Relaxed structures: P42/m PdS(001) on Fm-3m GeTe(100)

2 cells of PdS(001) on 5 of GeTe(100), with [1-10] along [01-3]; the film is strained by +3.1% and +3.1% in the plane and −3.1% along its normal. The learned potential PET-MAD placed the film on the substrate, for up to three pairs of terminations. DFT then relaxed up to 6 Å on each side of the interface, with the rest of the substrate held and the rest of the film rigid, and the same atoms of each slab alone.

The interface (40 Ge, 56 Pd, 56 S and 40 Te atoms), relaxed in r2SCAN+rVV10:
192
Lattice="4.2036 8.4071 0 -8.4071 4.2036 0 0 0 57.6" pbc="T T F"
Te -4.203 4.084 6.753
Te 0.001 4.084 6.753
Te -4.203 8.287 6.753
Te 0.001 8.288 6.753
Te -4.203 12.491 6.753
Ge -2.101 2.268 6.925
Ge -6.304 6.472 6.925
Ge -2.101 6.472 6.925
Ge 2.103 6.472 6.925
Ge -2.101 10.676 6.925
Ge -0.004 0.092 9.588
Ge -4.208 4.295 9.588
Ge -0.004 4.295 9.588
Ge -4.208 8.499 9.588
Ge -0.004 8.499 9.588
Te -2.101 2.001 9.707
Te -6.305 6.205 9.707
Te -2.101 6.205 9.707
Te 2.102 6.205 9.707
Te -2.101 10.408 9.707
Te 0 0 12.73
Ge -2.102 2.102 12.73
Te -4.204 4.204 12.73
Te 0 4.204 12.73
Ge -6.305 6.305 12.73
Ge -2.102 6.305 12.73
Ge 2.102 6.305 12.73
Te -4.204 8.407 12.73
Te 0 8.407 12.73
Ge -2.102 10.509 12.73
Ge 0 0 15.702
Te -2.102 2.102 15.702
Ge -4.204 4.204 15.702
Ge 0 4.204 15.702
Te -6.305 6.305 15.702
Te -2.102 6.305 15.702
Te 2.102 6.305 15.702
Ge -4.204 8.407 15.702
Ge 0 8.407 15.702
Te -2.102 10.509 15.702
Te 0 0 18.674
Ge -2.102 2.102 18.674
Te -4.204 4.204 18.674
Te 0 4.204 18.674
Ge -6.305 6.305 18.674
Ge -2.102 6.305 18.674
Ge 2.102 6.305 18.674
Te -4.204 8.407 18.674
Te 0 8.407 18.674
Ge -2.102 10.509 18.674
Ge 0 0 21.647
Te -2.102 2.102 21.647
Ge -4.204 4.204 21.647
Ge 0 4.204 21.647
Te -6.305 6.305 21.647
Te -2.102 6.305 21.647
Te 2.102 6.305 21.647
Ge -4.204 8.407 21.647
Ge 0 8.407 21.647
Te -2.102 10.509 21.647
Te -4.2 4.192 24.621
Ge -2.251 6.458 24.627
Ge 2.078 6.499 24.609
Te -4.214 8.387 24.552
Te 4.171 8.382 24.567
Te 0.017 4.162 24.729
Ge -6.264 6.359 24.652
Ge -2.094 2.253 24.811
Te 0.007 8.384 24.774
Ge -2.195 10.662 24.75
Te 2.452 5.859 27.386
Ge 0.428 4.124 27.502
Te -6.809 5.954 27.464
Te -1.899 10.755 27.529
Te -2.382 6.591 27.631
Ge -0.25 8.399 27.601
Te -2.303 2.43 27.709
Pd -1.356 4.448 29.108
Ge -0.81 0.739 29.175
Ge -4.897 4.943 29.159
Pd 1.389 7.373 29.181
Pd -3.965 10.824 29.244
Ge -3.329 8.377 29.373
S 0.08 5.72 30.54
S -6.322 3.608 30.649
S -4.742 6.896 30.683
S 0.291 2.274 30.921
S -2.922 3.932 30.935
Pd 1.781 4.136 30.911
S 1.59 9.017 30.86
Pd -0.252 10.519 30.936
S -1.713 8.663 31.038
S -5.153 10.154 31.152
Pd -1.329 3.08 32.431
Pd -7.168 4.897 32.418
Pd -3.781 5.548 32.434
Pd -0.847 6.932 32.401
Pd -3.405 9.402 32.522
Pd 2.401 7.604 32.557
S 0.307 2.293 33.916
S -2.927 3.903 33.926
S -1.743 8.573 33.958
S -5.044 10.17 34.004
Pd 1.841 4.117 34.072
Pd -0.256 10.462 34.066
S -6.303 3.58 34.177
S 0.012 5.654 34.181
S -4.704 6.811 34.197
S 1.572 8.952 34.242
Pd -0.977 1.417 35.682
Pd -1.619 4.768 35.682
Pd -5.503 5.192 35.68
Pd 0.802 7.294 35.68
Pd -3.079 7.722 35.682
Pd -3.721 11.074 35.682
S -6.3 3.57 37.16
S 0.005 5.672 37.16
S -4.706 6.821 37.156
S 1.599 8.923 37.156
Pd 1.853 4.144 37.285
Pd -0.249 10.45 37.285
S 0.324 2.299 37.413
S -2.928 3.893 37.411
S -1.778 8.605 37.413
S -5.03 10.198 37.411
Pd -1.3 3.102 38.889
Pd -7.18 4.875 38.889
Pd -3.825 5.521 38.886
Pd -0.875 6.977 38.889
Pd 2.481 7.622 38.886
Pd -3.402 9.408 38.889
S 0.326 2.299 40.365
S -2.928 3.896 40.366
S -1.776 8.604 40.365
S -5.03 10.201 40.366
Pd 1.857 4.145 40.491
Pd -0.245 10.451 40.491
S -6.298 3.566 40.616
S 0.007 5.668 40.616
S -4.704 6.822 40.617
S 1.601 8.924 40.617
Pd -0.977 1.417 42.095
Pd -1.619 4.768 42.095
Pd -5.503 5.192 42.093
Pd 0.802 7.294 42.093
Pd -3.079 7.722 42.095
Pd -3.721 11.074 42.095
S -6.3 3.57 43.573
S 0.005 5.672 43.573
S -4.706 6.821 43.568
S 1.599 8.923 43.568
Pd 1.853 4.144 43.697
Pd -0.249 10.45 43.697
S 0.324 2.299 43.826
S -2.928 3.893 43.824
S -1.778 8.605 43.826
S -5.03 10.198 43.824
Pd -1.3 3.102 45.302
Pd -7.18 4.875 45.301
Pd -3.825 5.521 45.298
Pd -0.875 6.977 45.301
Pd 2.481 7.622 45.298
Pd -3.402 9.408 45.302
S 0.355 2.331 46.706
S -2.937 3.878 46.754
S -1.777 8.622 46.789
S -5.036 10.176 46.756
Pd 1.856 4.154 46.871
Pd -0.236 10.443 46.908
S -4.752 6.779 47.042
S -6.279 3.575 47.058
S 0.057 5.73 47.053
S 1.615 8.913 47.104
Pd -0.918 1.625 48.416
Pd -1.575 4.695 48.459
Pd -3.247 7.892 48.497
Pd -3.67 10.925 48.494
Pd -5.542 5.183 48.596
Pd 0.774 7.33 48.644
S -6.434 3.56 50.074
Pd 1.794 4.248 50.117
S -0.113 5.696 50.052
S -4.779 6.885 50.051
S -3.054 4.021 50.163
Pd -0.46 10.323 50.161
S 0.271 2.327 50.271
S -4.95 10.15 50.296
S -2.136 8.673 50.387
Pd 3.632 8.266 50.487
Pd -2.378 6.336 50.57
S 1.242 8.598 50.57
Pd -1.929 2.224 50.873

The strained slab of P42/m PdS(001) alone (56 Pd and 56 S atoms), relaxed in r2SCAN+rVV10:
112
Lattice="4.2036 8.4071 0 -8.4071 4.2036 0 0 0 34.56" pbc="T T F"
Pd -0.12 7.877 6.946
Pd -2.426 6.511 7.234
Pd 4.069 8.271 7.226
S -2.169 8.904 7.194
S -6.217 3.826 7.371
S -4.752 6.7 7.426
S -0.043 5.671 7.517
S 1.728 8.978 7.517
Pd 1.936 4.147 7.623
Pd -0.312 10.529 7.608
S 0.397 2.296 7.705
S -2.966 3.947 7.685
S -5.033 10.267 7.732
Pd -3.396 9.396 9.15
Pd -1.312 3.083 9.172
Pd -3.984 5.417 9.243
Pd -6.984 4.995 9.255
Pd 2.355 7.555 9.298
Pd -0.735 6.842 9.367
S 0.296 2.296 10.707
S -2.927 3.833 10.695
S -1.793 8.547 10.653
S -5 10.125 10.71
Pd -0.258 10.395 10.834
Pd 1.856 4.1 10.866
S -6.282 3.525 10.974
S -4.729 6.787 10.998
S 1.572 8.898 11.01
S 0.042 5.591 11.07
Pd -0.982 1.378 12.471
Pd -1.624 4.729 12.471
Pd -5.508 5.154 12.469
Pd 0.798 7.255 12.469
Pd -3.083 7.683 12.471
Pd -3.725 11.035 12.471
S -6.305 3.531 13.949
S 0 5.633 13.949
S -4.711 6.782 13.944
S 1.595 8.884 13.944
Pd 1.849 4.106 14.074
Pd -0.253 10.411 14.074
S 0.319 2.26 14.202
S -2.933 3.854 14.2
S -1.782 8.566 14.202
S -5.035 10.159 14.2
Pd -1.305 3.063 15.678
Pd -7.185 4.837 15.677
Pd -3.829 5.482 15.675
Pd -0.879 6.938 15.677
Pd 2.476 7.584 15.675
Pd -3.407 9.369 15.678
S 0.322 2.26 17.154
S -2.933 3.857 17.155
S -1.78 8.565 17.154
S -5.035 10.162 17.155
Pd 1.852 4.106 17.28
Pd -0.25 10.412 17.28
S -6.303 3.527 17.405
S 0.002 5.629 17.405
S -4.709 6.783 17.406
S 1.597 8.885 17.406
Pd -0.982 1.378 18.884
Pd -1.624 4.729 18.883
Pd -5.508 5.154 18.882
Pd 0.798 7.255 18.882
Pd -3.083 7.683 18.884
Pd -3.725 11.035 18.883
S -6.305 3.531 20.362
S 0 5.633 20.362
S -4.711 6.782 20.357
S 1.595 8.884 20.357
Pd 1.849 4.106 20.486
Pd -0.253 10.411 20.486
S 0.319 2.26 20.614
S -2.933 3.854 20.612
S -1.782 8.566 20.614
S -5.035 10.159 20.612
Pd -1.305 3.063 22.091
Pd -7.185 4.837 22.09
Pd -3.829 5.482 22.087
Pd -0.879 6.938 22.09
Pd 2.476 7.584 22.087
Pd -3.407 9.369 22.091
S 0.35 2.292 23.494
S -2.941 3.839 23.543
S -5.041 10.137 23.545
S -1.782 8.584 23.577
Pd 1.851 4.115 23.66
Pd -0.241 10.404 23.697
S -6.283 3.536 23.847
S 0.052 5.691 23.841
S -4.757 6.74 23.83
S 1.61 8.874 23.893
Pd -0.923 1.587 25.205
Pd -1.58 4.656 25.247
Pd -3.251 7.853 25.286
Pd -3.675 10.886 25.282
Pd -5.546 5.144 25.384
Pd 0.769 7.291 25.433
S -0.118 5.657 26.84
S -4.783 6.846 26.84
S -6.439 3.521 26.863
Pd 1.789 4.209 26.906
S -3.058 3.982 26.951
Pd -0.465 10.284 26.95
S 0.266 2.288 27.06
S -4.954 10.112 27.085
S -2.141 8.634 27.176
Pd 3.628 8.227 27.276
Pd -2.383 6.297 27.358
S 1.237 8.559 27.359
Pd -1.934 2.185 27.662
